Relaxed structures: P63cm GdInO3(10-10) on F-43m GaN(100)

1 cell of GdInO3(10-10) on 8 of GaN(100), with [1-210] along [01-1]; the film is strained by +3.4% and +0.6% in the plane and −1.5% along its normal. The learned potential PET-MAD placed the film on the substrate, for up to three pairs of terminations. DFT then relaxed up to 6 Å on each side of the interface, with the rest of the substrate held and the rest of the film rigid, and the same atoms of each slab alone.

The strained slab of P63cm GdInO3(10-10) alone (24 Gd, 24 In and 72 O atoms), relaxed in r2SCAN+rVV10:
120
Lattice="0 6.359 0 -12.7181 0 0 0 0 33.6" pbc="T T F"
O -4.572 1.42 6.935
O -0.773 3 6.926
O -7.135 3.353 6.925
O -10.931 4.933 6.937
O -8.649 1.01 7.068
In -6.617 1.33 7.074
Gd -3.09 3.144 7.129
Gd -9.45 3.208 7.133
In -0.257 5.024 7.074
O -2.291 5.341 7.064
Gd -10.041 0.001 8.639
O -10.816 2.193 8.557
O -4.457 4.159 8.552
Gd -3.68 6.35 8.635
O -6.241 0.006 8.732
In -0.273 2.043 8.682
In -6.634 4.31 8.681
O -12.601 6.346 8.731
O -2.438 1.994 8.909
O -8.8 4.355 8.914
O -8.779 1.155 10.365
O -2.42 5.203 10.362
In -6.661 1.074 10.518
O -12.661 3.16 10.481
Gd -10.067 3.186 10.547
O -6.307 3.189 10.475
Gd -3.703 3.168 10.54
In -0.302 5.276 10.517
O -4.517 0.983 10.659
O -10.878 5.37 10.657
Gd -9.576 0.001 12.3
Gd -3.215 0.003 12.299
O -0.689 0.017 12.3
O -10.866 1.928 12.3
In -0.303 2.109 12.3
O -2.429 2.297 12.301
O -8.799 4.095 12.299
In -6.662 4.226 12.299
O -4.497 4.377 12.299
O -7.05 6.333 12.299
O -4.504 0.961 13.955
O -10.857 5.348 13.959
In -6.659 1.046 14.097
O -6.329 3.147 14.096
O -12.685 3.187 14.099
Gd -10.031 3.178 14.098
Gd -3.673 3.171 14.097
In -0.299 5.284 14.096
O -8.791 1.164 14.238
O -2.436 5.232 14.243
O -2.437 2.052 15.752
O -8.791 4.344 15.753
O -12.684 0.008 15.893
In -0.3 2.105 15.897
In -6.659 4.226 15.893
O -6.326 6.326 15.896
Gd -10.032 6.357 15.896
Gd -3.674 6.351 15.894
O -10.857 2.17 16.034
O -4.504 4.139 16.035
O -8.799 0.915 17.692
In -6.662 1.046 17.692
O -4.497 1.197 17.692
Gd -9.576 3.181 17.693
O -7.05 3.154 17.692
Gd -3.215 3.182 17.692
O -0.689 3.197 17.693
O -10.866 5.107 17.693
In -0.303 5.289 17.692
O -2.429 5.476 17.694
O -4.504 4.14 19.348
O -10.857 2.168 19.352
O -12.685 0.007 19.492
In -0.299 2.104 19.489
In -6.659 4.225 19.49
O -6.329 6.326 19.489
Gd -10.031 6.357 19.491
Gd -3.673 6.35 19.49
O -2.436 2.053 19.636
O -8.791 4.344 19.631
O -8.791 1.165 21.146
O -2.437 5.231 21.145
In -6.659 1.046 21.286
O -6.326 3.146 21.289
O -12.684 3.187 21.287
Gd -10.032 3.178 21.289
Gd -3.674 3.171 21.287
In -0.3 5.284 21.29
O -4.504 0.96 21.428
O -10.857 5.349 21.427
Gd -3.198 0.007 23.015
In -0.305 2.08 23.038
O -2.432 2.273 23.034
O -8.792 4.074 23.036
In -6.664 4.258 23.038
Gd -9.558 6.341 23.012
O -10.86 1.942 23.073
O -4.5 4.399 23.074
O -0.704 6.342 23.096
O -7.069 6.356 23.095
O -4.503 1.03 24.615
O -10.86 5.316 24.611
O -6.401 3.182 24.815
O -0.038 3.163 24.811
In -6.714 1.129 24.886
Gd -10.029 3.168 24.89
Gd -3.671 3.177 24.891
In -0.354 5.213 24.889
O -8.868 1.139 24.993
O -2.509 5.205 24.996
O -2.376 1.771 26.437
O -8.737 4.573 26.439
Gd -10.189 6.348 26.381
Gd -3.829 6.354 26.382
In -0.331 1.814 26.46
In -6.691 4.529 26.464
O -6.167 0.197 26.638
O -12.524 6.145 26.642
O -11 2.079 26.65
O -4.642 4.263 26.651

The interface (72 Ga, 24 Gd, 24 In, 72 N and 72 O atoms), relaxed in r2SCAN+rVV10:
264
Lattice="0 6.359 0 -12.7181 0 0 0 0 53.76" pbc="T T F"
Ga -11.127 1.589 6.742
Ga -4.768 1.589 6.742
Ga -7.947 4.769 6.742
Ga -1.588 4.769 6.742
N -9.461 1.591 7.31
N -6.438 1.592 7.304
N -3.102 1.591 7.31
N -0.079 1.592 7.304
N -12.64 4.771 7.31
N -9.617 4.771 7.304
N -6.281 4.771 7.31
N -3.258 4.771 7.304
Ga -9.537 0.001 8.436
Ga -6.36 0.003 8.436
Ga -3.178 0.001 8.436
Ga -0.001 0.003 8.436
Ga -9.539 3.183 8.436
Ga -6.358 3.18 8.436
Ga -3.18 3.183 8.436
Ga 0.001 3.18 8.436
N -7.949 0.005 9.565
N -1.59 0.005 9.565
N -11.128 3.185 9.565
N -7.949 3.177 9.565
N -4.769 3.185 9.565
N -1.589 3.177 9.565
N -11.128 6.357 9.565
N -4.769 6.357 9.565
Ga -11.128 1.591 10.686
Ga -7.948 1.591 10.687
Ga -4.769 1.591 10.686
Ga -1.589 1.591 10.687
Ga -11.127 4.77 10.687
Ga -7.948 4.771 10.686
Ga -4.769 4.77 10.687
Ga -1.589 4.771 10.686
N -9.539 1.59 11.805
N -6.359 1.59 11.805
N -3.179 1.59 11.805
N 0 1.59 11.805
N -9.539 4.769 11.805
N -6.359 4.769 11.805
N -3.179 4.769 11.805
N 0 4.769 11.805
Ga -9.539 0 12.929
Ga -6.359 0 12.929
Ga -3.179 0 12.929
Ga 0 0 12.929
Ga -9.539 3.179 12.929
Ga -6.359 3.179 12.929
Ga -3.179 3.179 12.929
Ga 0 3.179 12.929
N -11.128 0 14.053
N -7.949 0 14.053
N -4.769 0 14.053
N -1.59 0 14.053
N -11.128 3.179 14.053
N -7.949 3.179 14.053
N -4.769 3.179 14.053
N -1.59 3.179 14.053
Ga -11.128 1.59 15.178
Ga -7.949 1.59 15.178
Ga -4.769 1.59 15.178
Ga -1.59 1.59 15.178
Ga -11.128 4.769 15.178
Ga -7.949 4.769 15.178
Ga -4.769 4.769 15.178
Ga -1.59 4.769 15.178
N -9.539 1.59 16.302
N -6.359 1.59 16.302
N -3.179 1.59 16.302
N 0 1.59 16.302
N -9.539 4.769 16.302
N -6.359 4.769 16.302
N -3.179 4.769 16.302
N 0 4.769 16.302
Ga -9.539 0 17.426
Ga -6.359 0 17.426
Ga -3.179 0 17.426
Ga 0 0 17.426
Ga -9.539 3.179 17.426
Ga -6.359 3.179 17.426
Ga -3.179 3.179 17.426
Ga 0 3.179 17.426
N -11.128 0 18.55
N -7.949 0 18.55
N -4.769 0 18.55
N -1.59 0 18.55
N -11.128 3.179 18.55
N -7.949 3.179 18.55
N -4.769 3.179 18.55
N -1.59 3.179 18.55
Ga -11.128 1.59 19.674
Ga -7.949 1.59 19.674
Ga -4.769 1.59 19.674
Ga -1.59 1.59 19.674
Ga -11.128 4.769 19.674
Ga -7.949 4.769 19.674
Ga -4.769 4.769 19.674
Ga -1.59 4.769 19.674
N -12.717 1.587 20.796
N -9.541 1.569 20.79
N -6.36 1.587 20.793
N -3.178 1.613 20.798
N -9.537 4.745 20.798
N -6.358 4.772 20.796
N -3.182 4.79 20.79
N -0.001 4.772 20.793
Ga -6.356 0.001 21.919
Ga -3.18 0.019 21.913
Ga -9.547 3.146 21.919
Ga -12.714 3.181 21.906
Ga -6.356 3.178 21.907
Ga -3.187 3.213 21.919
Ga -9.54 6.339 21.912
Ga -12.714 6.357 21.918
N -1.596 0.037 23.033
N -4.759 0.056 23.039
N -11.136 3.137 23.037
N -7.949 3.12 23.026
N -4.777 3.221 23.036
N -1.589 3.237 23.025
N -11.118 6.303 23.04
N -7.957 6.322 23.033
Ga -1.586 1.657 24.125
Ga -7.944 4.702 24.125
Ga -11.181 1.532 24.155
Ga -7.864 1.542 24.172
Ga -4.791 1.648 24.18
Ga -11.149 4.711 24.179
Ga -4.821 4.825 24.154
Ga -1.506 4.816 24.172
N -9.531 1.499 25.213
N -0.069 1.511 25.239
N -6.426 4.846 25.238
N -3.173 4.859 25.213
N -6.299 1.539 25.361
N -3.199 1.82 25.36
N -9.557 4.539 25.359
N -12.658 4.818 25.359
Ga -3.046 0.135 26.038
Ga -9.403 6.224 26.039
Ga -12.664 3.125 26.199
Ga -6.305 3.232 26.199
In -9.419 2.826 26.953
In -3.058 3.533 26.954
Gd -12.698 0.178 27.348
O -11.398 2.245 27.392
O -5.038 4.109 27.393
Gd -6.337 6.172 27.351
O -8.6 0.153 27.622
O -7.468 2.942 27.607
O -1.105 3.433 27.608
O -2.245 6.204 27.622
O -5.032 0.892 28.822
O -11.389 5.463 28.817
In -2.8 1.048 29.237
O -3.34 3.053 29.214
O -9.701 3.3 29.218
In -9.156 5.303 29.235
Gd -5.837 3.111 29.288
Gd -12.195 3.243 29.286
O -0.661 1.163 29.387
O -7.017 5.194 29.392
O -7.098 1.967 30.877
In -9.217 2.137 30.91
In -2.858 4.211 30.91
O -0.737 4.386 30.876
O -9.643 0.027 30.972
Gd -12.165 0.058 30.973
Gd -5.807 6.297 30.978
O -3.291 6.321 30.971
O -11.356 2.227 31.145
O -4.996 4.128 31.141
O -0.783 0.965 32.623
O -7.136 5.353 32.626
In -2.938 1.05 32.765
Gd -12.671 3.176 32.765
O -8.965 3.192 32.767
Gd -6.311 3.183 32.765
O -2.609 3.151 32.763
In -9.297 5.288 32.763
O -5.071 1.169 32.906
O -11.433 5.237 32.91
O -11.434 2.056 34.419
O -5.071 4.349 34.421
O -8.964 0.013 34.561
Gd -6.311 0.003 34.563
In -9.297 2.11 34.565
In -2.939 4.231 34.561
O -2.606 6.331 34.563
Gd -12.671 6.356 34.561
O -7.136 2.174 34.701
O -0.783 4.144 34.702
O -5.079 0.92 36.359
In -2.942 1.051 36.359
O -0.776 1.202 36.36
Gd -12.213 3.187 36.359
O -9.686 3.202 36.361
Gd -5.856 3.186 36.36
O -3.33 3.158 36.359
O -7.146 5.112 36.36
In -9.3 5.293 36.36
O -11.427 5.481 36.361
O -7.136 2.173 38.019
O -0.783 4.145 38.016
O -8.965 0.012 38.16
Gd -6.311 0.003 38.158
In -9.297 2.109 38.156
In -2.938 4.23 38.158
O -2.609 6.331 38.156
Gd -12.671 6.355 38.158
O -11.433 2.058 38.303
O -5.071 4.349 38.299
O -5.071 1.169 39.814
O -11.434 5.236 39.812
In -2.939 1.051 39.954
Gd -12.671 3.176 39.954
O -8.964 3.192 39.954
Gd -6.311 3.182 39.956
O -2.606 3.151 39.956
In -9.297 5.289 39.958
O -0.783 0.965 40.095
O -7.136 5.354 40.094
Gd -12.213 0.008 41.752
O -9.686 0.022 41.754
Gd -5.856 0.006 41.753
O -7.146 1.933 41.753
In -9.3 2.114 41.753
O -11.427 2.302 41.754
O -5.079 4.1 41.752
In -2.942 4.231 41.752
O -0.776 4.381 41.753
O -3.33 6.338 41.752
O -0.776 0.995 43.371
O -7.136 5.367 43.376
In -2.93 1.084 43.511
Gd -12.689 3.171 43.478
Gd -6.334 3.19 43.473
In -9.289 5.276 43.514
O -8.942 3.174 43.559
O -2.59 3.187 43.564
O -5.063 1.158 43.651
O -11.422 5.213 43.655
O -11.434 1.995 45.094
O -5.077 4.364 45.091
O -2.51 0.015 45.289
In -9.258 2.038 45.344
In -2.9 4.326 45.346
O -8.869 6.35 45.291
Gd -6.298 0.005 45.367
O -7.08 2.18 45.44
O -0.721 4.183 45.444
Gd -12.656 6.356 45.365
Gd -12.074 3.155 46.832
Gd -5.719 3.207 46.831
O -4.919 1.035 46.921
In -2.883 1.366 46.925
In -9.242 4.997 46.923
O -11.277 5.327 46.921
O -0.834 1.459 47.059
O -9.785 2.978 47.102
O -3.431 3.386 47.103
O -7.193 4.906 47.054

The strained slab of P63cm GdInO3(10-10) alone (24 Gd, 24 In and 72 O atoms), relaxed in r2SCAN+rVV10:
120
Lattice="0 6.359 0 -12.7181 0 0 0 0 33.6" pbc="T T F"
O -2.406 0.168 6.934
O -11.325 1.752 6.945
O -4.966 4.592 6.946
O -8.763 6.176 6.933
Gd -0.087 0.022 7.139
In -9.28 1.84 7.076
O -7.248 2.158 7.072
O -0.888 4.187 7.07
In -2.921 4.503 7.076
Gd -6.444 6.323 7.141
O -5.083 0.983 8.565
Gd -12.215 3.176 8.639
Gd -5.856 3.169 8.641
O -11.441 5.362 8.559
In -2.903 1.124 8.691
O -9.64 3.161 8.734
O -3.281 3.181 8.732
In -9.261 5.218 8.69
O -0.737 1.167 8.915
O -7.094 5.18 8.918
O -7.117 2.003 10.409
O -0.757 4.34 10.407
O -3.281 0.007 10.486
In -9.238 2.088 10.521
In -2.879 4.251 10.52
O -9.633 6.332 10.486
Gd -12.177 0.024 10.557
O -11.377 2.212 10.643
O -5.018 4.134 10.64
Gd -5.819 6.323 10.563
O -0.791 0.961 12.165
O -7.144 5.348 12.168
In -2.945 1.046 12.307
O -2.616 3.147 12.305
Gd -12.678 3.171 12.307
O -8.972 3.187 12.309
Gd -6.318 3.178 12.307
In -9.304 5.284 12.305
O -5.078 1.164 12.448
O -11.441 5.233 12.452
O -11.442 2.052 13.961
O -5.078 4.345 13.963
O -8.971 0.008 14.103
In -9.305 2.105 14.107
In -2.946 4.226 14.103
O -2.613 6.326 14.105
Gd -12.679 6.351 14.103
Gd -6.319 6.357 14.105
O -7.144 2.17 14.243
O -0.791 4.139 14.245
O -5.086 0.915 15.901
In -2.949 1.047 15.902
O -0.784 1.197 15.902
Gd -12.22 3.183 15.902
O -9.694 3.197 15.903
Gd -5.863 3.181 15.902
O -3.337 3.154 15.901
O -7.153 5.107 15.902
In -9.307 5.289 15.902
O -11.434 5.477 15.904
O -7.144 2.169 17.561
O -0.791 4.14 17.558
O -8.972 0.008 17.702
In -9.304 2.104 17.698
In -2.945 4.226 17.7
O -2.616 6.326 17.698
Gd -12.678 6.351 17.7
Gd -6.318 6.358 17.7
O -11.441 2.053 17.845
O -5.078 4.344 17.841
O -5.078 1.165 19.356
O -11.442 5.231 19.354
In -2.946 1.047 19.496
O -2.613 3.147 19.498
Gd -12.679 3.171 19.496
O -8.971 3.188 19.496
Gd -6.319 3.178 19.498
In -9.305 5.285 19.5
O -0.791 0.96 19.637
O -7.144 5.349 19.637
Gd -12.22 0.003 21.295
O -9.694 0.018 21.296
Gd -5.863 0.001 21.295
O -7.153 1.928 21.295
In -9.307 2.109 21.295
O -11.434 2.297 21.297
O -5.086 4.095 21.294
In -2.949 4.226 21.294
O -0.784 4.377 21.295
O -3.337 6.333 21.294
O -0.783 0.99 22.913
O -7.143 5.363 22.918
Gd -12.696 3.167 23.02
Gd -6.341 3.186 23.015
In -2.938 1.079 23.053
O -8.949 3.17 23.101
O -2.597 3.182 23.107
In -9.296 5.271 23.056
O -5.07 1.153 23.194
O -11.43 5.208 23.198
O -11.441 1.991 24.636
O -5.084 4.36 24.633
O -2.517 0.011 24.831
O -8.876 6.345 24.833
Gd -6.306 0 24.909
In -9.265 2.034 24.886
In -2.908 4.321 24.889
Gd -12.664 6.352 24.908
O -7.087 2.176 24.982
O -0.729 4.178 24.987
Gd -12.082 3.15 26.375
Gd -5.726 3.202 26.373
O -4.926 1.031 26.463
In -2.89 1.362 26.467
In -9.249 4.993 26.465
O -11.285 5.323 26.463
O -0.841 1.455 26.601
O -9.793 2.973 26.645
O -3.438 3.381 26.645
O -7.201 4.902 26.597

The interface (72 Ga, 24 Gd, 24 In, 72 N and 72 O atoms), relaxed in r2SCAN+rVV10:
264
Lattice="0 6.359 0 -12.7181 0 0 0 0 53.76" pbc="T T F"
Ga -11.127 1.589 6.73
Ga -4.768 1.589 6.73
Ga -7.947 4.769 6.73
Ga -1.588 4.769 6.73
N -9.461 1.591 7.298
N -6.438 1.592 7.292
N -3.102 1.591 7.298
N -0.079 1.592 7.292
N -12.64 4.771 7.298
N -9.617 4.771 7.292
N -6.281 4.771 7.298
N -3.258 4.771 7.292
Ga -9.537 0.001 8.424
Ga -6.36 0.003 8.424
Ga -3.178 0.001 8.424
Ga -0.001 0.003 8.424
Ga -9.539 3.183 8.424
Ga -6.358 3.18 8.424
Ga -3.18 3.183 8.424
Ga 0.001 3.18 8.424
N -7.949 0.005 9.553
N -1.59 0.005 9.553
N -11.128 3.185 9.553
N -7.949 3.177 9.553
N -4.769 3.185 9.553
N -1.589 3.177 9.553
N -11.128 6.357 9.553
N -4.769 6.357 9.553
Ga -11.128 1.591 10.674
Ga -7.948 1.591 10.675
Ga -4.769 1.591 10.674
Ga -1.589 1.591 10.675
Ga -11.127 4.77 10.675
Ga -7.948 4.771 10.674
Ga -4.769 4.77 10.675
Ga -1.589 4.771 10.674
N -9.539 1.59 11.793
N -6.359 1.59 11.793
N -3.179 1.59 11.793
N 0 1.59 11.793
N -9.539 4.769 11.793
N -6.359 4.769 11.793
N -3.179 4.769 11.793
N 0 4.769 11.793
Ga -9.539 0 12.918
Ga -6.359 0 12.918
Ga -3.179 0 12.918
Ga 0 0 12.918
Ga -9.539 3.179 12.918
Ga -6.359 3.179 12.918
Ga -3.179 3.179 12.918
Ga 0 3.179 12.918
N -11.128 0 14.042
N -7.949 0 14.042
N -4.769 0 14.042
N -1.59 0 14.042
N -11.128 3.179 14.042
N -7.949 3.179 14.042
N -4.769 3.179 14.042
N -1.59 3.179 14.042
Ga -11.128 1.59 15.166
Ga -7.949 1.59 15.166
Ga -4.769 1.59 15.166
Ga -1.59 1.59 15.166
Ga -11.128 4.769 15.166
Ga -7.949 4.769 15.166
Ga -4.769 4.769 15.166
Ga -1.59 4.769 15.166
N -9.539 1.59 16.29
N -6.359 1.59 16.29
N -3.179 1.59 16.29
N 0 1.59 16.29
N -9.539 4.769 16.29
N -6.359 4.769 16.29
N -3.179 4.769 16.29
N 0 4.769 16.29
Ga -9.539 0 17.414
Ga -6.359 0 17.414
Ga -3.179 0 17.414
Ga 0 0 17.414
Ga -9.539 3.179 17.414
Ga -6.359 3.179 17.414
Ga -3.179 3.179 17.414
Ga 0 3.179 17.414
N -11.128 0 18.538
N -7.949 0 18.538
N -4.769 0 18.538
N -1.59 0 18.538
N -11.128 3.179 18.538
N -7.949 3.179 18.538
N -4.769 3.179 18.538
N -1.59 3.179 18.538
Ga -11.128 1.59 19.662
Ga -7.949 1.59 19.662
Ga -4.769 1.59 19.662
Ga -1.59 1.59 19.662
Ga -11.128 4.769 19.662
Ga -7.949 4.769 19.662
Ga -4.769 4.769 19.662
Ga -1.59 4.769 19.662
N -12.716 1.583 20.782
N -9.54 1.563 20.777
N -6.36 1.589 20.781
N -3.179 1.617 20.788
N -9.538 4.742 20.788
N -6.357 4.776 20.782
N -3.181 4.796 20.777
N -0.001 4.77 20.781
Ga -6.354 0.004 21.907
Ga -3.18 0.023 21.903
Ga -9.546 3.138 21.905
Ga -12.714 3.176 21.89
Ga -6.356 3.183 21.89
Ga -3.187 3.22 21.905
Ga -9.539 6.336 21.903
Ga -12.712 6.355 21.907
N -1.594 0.044 23.02
N -4.759 0.066 23.033
N -11.137 3.115 23.021
N -7.946 3.12 23.009
N -4.778 3.243 23.021
N -1.587 3.238 23.008
N -11.117 6.293 23.032
N -7.953 6.315 23.021
Ga -1.586 1.665 24.116
Ga -7.944 4.693 24.117
Ga -11.191 1.52 24.155
Ga -7.86 1.541 24.153
Ga -4.783 1.673 24.158
Ga -11.142 4.686 24.157
Ga -4.832 4.838 24.155
Ga -1.501 4.817 24.151
N -9.527 1.482 25.188
N -3.168 4.876 25.188
N -0.088 1.494 25.257
N -6.287 1.562 25.325
N -12.647 4.794 25.323
N -6.446 4.863 25.257
N -3.193 1.864 25.356
N -9.552 4.496 25.356
Ga -3.069 0.164 25.992
Ga -9.427 6.195 25.995
Ga -12.651 3.115 26.208
Ga -6.292 3.242 26.209
In -9.381 2.734 26.983
In -3.021 3.629 26.986
Gd -0.03 0.077 27.34
Gd -6.387 6.275 27.343
O -11.393 2.211 27.374
O -5.034 4.147 27.376
O -8.699 0.172 27.608
O -7.393 2.705 27.616
O -1.03 3.662 27.616
O -2.345 6.181 27.606
O -5.09 0.862 28.962
O -11.447 5.494 28.96
In -2.916 1.029 29.216
O -0.734 1.217 29.239
O -3.362 3.064 29.205
O -9.722 3.291 29.207
O -7.09 5.141 29.246
In -9.272 5.325 29.219
Gd -12.176 3.174 29.288
Gd -5.818 3.182 29.291
In -9.264 2.144 30.921
O -7.125 2.156 30.862
In -2.905 4.204 30.924
O -0.765 4.198 30.864
Gd -12.655 0.007 30.978
O -8.972 0.036 30.998
Gd -6.295 6.349 30.983
O -2.621 6.313 30.991
O -11.388 2.021 31.151
O -5.027 4.337 31.151
O -5.048 1.17 32.628
O -11.412 5.236 32.627
In -2.916 1.052 32.768
Gd -12.649 3.176 32.769
O -8.942 3.193 32.768
Gd -6.289 3.183 32.771
O -2.584 3.151 32.771
In -9.275 5.289 32.772
O -0.761 0.965 32.91
O -7.114 5.354 32.909
Gd -12.191 0.008 34.567
O -9.664 0.023 34.568
Gd -5.833 0.006 34.568
O -7.124 1.933 34.568
In -9.278 2.114 34.568
O -11.405 2.302 34.569
O -5.057 4.1 34.567
In -2.92 4.231 34.567
O -0.754 4.382 34.567
O -3.308 6.338 34.566
O -0.761 0.966 36.223
O -7.114 5.353 36.227
In -2.916 1.051 36.365
Gd -12.649 3.176 36.365
O -8.943 3.192 36.367
Gd -6.288 3.183 36.366
O -2.587 3.152 36.364
In -9.275 5.289 36.364
O -5.048 1.169 36.506
O -11.411 5.237 36.511
O -11.412 2.057 38.02
O -5.048 4.349 38.021
O -8.942 0.013 38.161
Gd -6.289 0.003 38.164
In -9.275 2.11 38.165
In -2.916 4.231 38.161
O -2.584 6.331 38.164
Gd -12.649 6.356 38.162
O -7.114 2.175 38.302
O -0.761 4.144 38.303
O -5.057 0.92 39.96
In -2.92 1.051 39.96
O -0.754 1.202 39.96
Gd -12.191 3.188 39.96
O -9.664 3.202 39.961
Gd -5.833 3.186 39.961
O -3.308 3.159 39.959
O -7.124 5.112 39.961
In -9.278 5.294 39.961
O -11.405 5.481 39.962
O -7.114 2.173 41.62
O -0.761 4.145 41.616
O -8.943 0.013 41.76
Gd -6.288 0.003 41.759
In -9.275 2.109 41.757
In -2.916 4.23 41.758
O -2.587 6.331 41.757
Gd -12.649 6.356 41.758
O -11.411 2.058 41.904
O -5.048 4.349 41.899
O -5.05 1.142 43.37
O -11.412 5.219 43.369
In -2.926 1.075 43.517
Gd -12.634 3.176 43.475
Gd -6.273 3.181 43.472
In -9.286 5.272 43.519
O -8.984 3.172 43.563
O -2.635 3.179 43.57
O -0.764 1.005 43.658
O -7.124 5.35 43.662
O -7.092 1.909 45.204
O -0.735 4.451 45.209
O -3.34 0 45.3
O -11.457 2.254 45.346
O -5.101 4.104 45.343
O -9.699 6.356 45.298
Gd -12.202 0.004 45.37
In -9.295 2.049 45.354
In -2.938 4.305 45.358
Gd -5.843 6.356 45.368
O -0.847 1.06 46.91
In -2.889 1.355 46.933
Gd -6.406 3.12 46.858
Gd -0.045 3.237 46.861
In -9.249 5.002 46.932
O -7.207 5.297 46.91
O -4.935 1.446 47.108
O -8.734 2.977 47.111
O -2.374 3.379 47.116
O -11.293 4.914 47.109

The strained slab of P63cm GdInO3(10-10) alone (24 Gd, 24 In and 72 O atoms), relaxed in r2SCAN+rVV10:
120
Lattice="0 6.359 0 -12.7181 0 0 0 0 33.6" pbc="T T F"
O -2.395 0.167 6.923
O -11.28 1.767 6.899
O -4.923 4.584 6.901
O -8.752 6.184 6.928
Gd -0.041 0.056 7.115
In -9.241 1.852 7.081
O -7.199 2.134 7.093
O -0.841 4.218 7.093
In -2.883 4.498 7.081
Gd -6.4 6.295 7.119
Gd -12.183 3.178 8.646
Gd -5.825 3.173 8.65
O -5.094 0.9 8.677
In -2.936 1.11 8.678
O -9.689 3.178 8.739
O -3.33 3.171 8.739
In -9.293 5.239 8.683
O -11.451 5.45 8.673
O -0.744 1.266 8.794
O -7.101 5.087 8.801
O -7.138 2.18 10.368
O -0.778 4.168 10.37
O -2.612 0.003 10.483
In -9.286 2.095 10.526
In -2.926 4.247 10.528
O -8.964 6.341 10.491
Gd -6.294 0.002 10.558
Gd -12.655 6.349 10.551
O -11.401 2.026 10.67
O -5.039 4.328 10.671
O -5.053 1.167 12.165
O -11.417 5.234 12.163
In -2.921 1.049 12.305
O -2.588 3.149 12.307
Gd -12.653 3.174 12.305
O -8.946 3.19 12.305
Gd -6.293 3.18 12.307
In -9.279 5.287 12.309
O -0.765 0.962 12.447
O -7.118 5.352 12.445
Gd -12.195 0.005 14.104
O -9.668 0.02 14.105
Gd -5.838 0.004 14.104
O -7.128 1.93 14.104
In -9.282 2.112 14.104
O -11.409 2.299 14.106
O -5.061 4.097 14.103
In -2.924 4.228 14.103
O -0.758 4.379 14.104
O -3.312 6.336 14.103
O -0.765 0.963 15.76
O -7.118 5.35 15.763
In -2.92 1.048 15.902
O -2.591 3.149 15.9
Gd -12.653 3.174 15.902
O -8.947 3.189 15.904
Gd -6.293 3.18 15.902
In -9.279 5.286 15.9
O -5.053 1.167 16.043
O -11.415 5.235 16.047
O -11.417 2.054 17.556
O -5.053 4.347 17.558
O -8.946 0.01 17.698
Gd -6.293 0.001 17.7
In -9.279 2.107 17.702
In -2.921 4.228 17.698
O -2.588 6.328 17.7
Gd -12.653 6.353 17.698
O -7.118 2.172 17.838
O -0.765 4.142 17.839
O -5.061 0.918 19.496
In -2.924 1.049 19.496
O -0.758 1.2 19.497
Gd -12.195 3.185 19.497
O -9.668 3.199 19.498
Gd -5.838 3.183 19.497
O -3.312 3.156 19.496
O -7.128 5.11 19.497
In -9.282 5.291 19.497
O -11.409 5.479 19.499
O -7.118 2.171 21.156
O -0.765 4.143 21.153
O -8.947 0.01 21.297
Gd -6.293 0.001 21.295
In -9.279 2.107 21.293
In -2.92 4.228 21.295
O -2.591 6.329 21.293
Gd -12.653 6.353 21.295
O -11.415 2.055 21.44
O -5.053 4.346 21.436
O -5.054 1.139 22.907
O -11.416 5.216 22.906
Gd -12.638 3.174 23.012
Gd -6.277 3.179 23.009
In -2.93 1.073 23.053
O -8.988 3.169 23.1
O -2.639 3.176 23.106
In -9.29 5.27 23.055
O -0.768 1.003 23.195
O -7.128 5.347 23.199
O -7.096 1.906 24.74
O -0.739 4.449 24.746
O -9.703 6.354 24.835
O -3.344 6.356 24.836
Gd -12.206 0.001 24.906
In -9.299 2.046 24.891
O -11.461 2.252 24.882
O -5.106 4.101 24.88
In -2.942 4.303 24.895
Gd -5.848 6.353 24.904
O -0.851 1.058 26.447
Gd -6.41 3.117 26.395
Gd -0.05 3.235 26.397
O -7.211 5.295 26.447
In -2.894 1.352 26.47
In -9.253 4.999 26.469
O -4.939 1.443 26.644
O -8.738 2.975 26.647
O -11.298 4.912 26.645
O -2.379 3.377 26.652
